Relaxed crystal structures

Ag4TeO5 (C2/c), relaxed in r2SCAN:
{"group": "C2/c", "cell": {"a": 16.045, "b": 6.242, "c": 11.338, "beta": 105.26}, "sites": [["Ag", "4c", 0.25, 0.25, 0], ["Ag", "4e", 0, 0.0795, 0.25], ["Ag", "8f", 0.0625, 0.2319, 0.0284], ["Ag", "8f", 0.0914, 0.3669, 0.754], ["Ag", "8f", 0.2017, 0.1, 0.2306], ["Te", "8f", 0.1499, 0.2761, 0.4947], ["O", "8f", 0.0581, 0.4355, 0.3926], ["O", "8f", 0.0884, 0.1491, 0.6004], ["O", "8f", 0.124, 0.0316, 0.3888], ["O", "8f", 0.1813, 0.4819, 0.1028], ["O", "8f", 0.2392, 0.37, 0.4065]]}

MgZn4O5 (P3m1), relaxed in r2SCAN:
{"group": "P3m1", "cell": {"a": 3.245, "c": 25.895}, "sites": [["Mg", "1a", 0, 0, 0], ["Mg", "1a", 0, 0, 0.1993], ["Zn", "1a", 0, 0, 0.3981], ["Zn", "1a", 0, 0, 0.5985], ["Zn", "1a", 0, 0, 0.799], ["Zn", "1b", "1/3", "2/3", 0.0984], ["Zn", "1b", "1/3", "2/3", 0.2978], ["Zn", "1b", "1/3", "2/3", 0.4983], ["Zn", "1b", "1/3", "2/3", 0.6988], ["Zn", "1b", "1/3", "2/3", 0.8992], ["O", "1a", 0, 0, 0.1229], ["O", "1a", 0, 0, 0.3215], ["O", "1a", 0, 0, 0.522], ["O", "1a", 0, 0, 0.7224], ["O", "1a", 0, 0, 0.9235], ["O", "1b", "1/3", "2/3", 0.0221], ["O", "1b", "1/3", "2/3", 0.2214], ["O", "1b", "1/3", "2/3", 0.4218], ["O", "1b", "1/3", "2/3", 0.6222], ["O", "1b", "1/3", "2/3", 0.8227]]}

Na4WO5 (P-1), relaxed in r2SCAN:
{"group": "P-1", "cell": {"a": 5.635, "b": 5.657, "c": 8.425, "alpha": 101.3, "beta": 109.23, "gamma": 102.13}, "sites": [["Na", "1a", 0, 0, 0], ["Na", "1g", 0, 0.5, 0.5], ["Na", "2i", 0.1947, 0.4873, 0.9042], ["Na", "2i", 0.1977, 0.0019, 0.3974], ["Na", "2i", 0.378, 0.49, 0.2918], ["W", "2i", 0.3974, 0.9978, 0.793], ["O", "2i", 0.0642, 0.7796, 0.7585], ["O", "2i", 0.2402, 0.2107, 0.6841], ["O", "2i", 0.2602, 0.7864, 0.1563], ["O", "2i", 0.4076, 0.7802, 0.5995], ["O", "2i", 0.4222, 0.1923, 0.0363]]}

SrCa4O5 (R-3m), relaxed in r2SCAN:
{"group": "R-3m", "cell": {"a": 3.44, "c": 42.225}, "sites": [["Sr", "3a", 0, 0, 0], ["Ca", "6c", 0, 0, 0.1992], ["Ca", "6c", 0, 0, 0.4025], ["O", "3b", 0, 0, 0.5], ["O", "6c", 0, 0, 0.1017], ["O", "6c", 0, 0, 0.2967]]}
